Relaxed structures from a DFT study of a free-standing 0.45 nm diameter [010] nanowire of TiSi (Pnma); 4 atoms per repeat

They can include metastable forms, forms that only their symmetry keeps from distorting, and reference structures, such as a clean host or a free molecule. Many lattices were held, and may come from another functional.

A wire (2 Si and 2 Ti atoms), relaxed in PBEsol:
4
Lattice="3.633 0 0 0 14.2 0 0 -7.1 12.2976" pbc="T F F"
Ti 0.908 4.117 5.01
Ti 2.725 2.367 5.682
Si 2.725 4.684 6.635
Si 0.908 3.032 7.268

A wire (2 Si and 2 Ti atoms), relaxed in r2SCAN:
4
Lattice="3.633 0 0 0 14.2 0 0 -7.1 12.2976" pbc="T F F"
Ti 0.908 4.125 4.991
Ti 2.725 2.35 5.666
Si 2.725 4.667 6.662
Si 0.908 3.058 7.276

A wire (2 Si and 2 Ti atoms, net moment 3.2 μB), relaxed in r2SCAN:
4
Lattice="3.633 0 0 0 14.2 0 0 -7.1 12.2976" pbc="T F F"
Ti 0.908 4.098 4.923
Ti 2.725 2.324 5.6
Si 2.725 4.64 6.75
Si 0.908 3.138 7.323
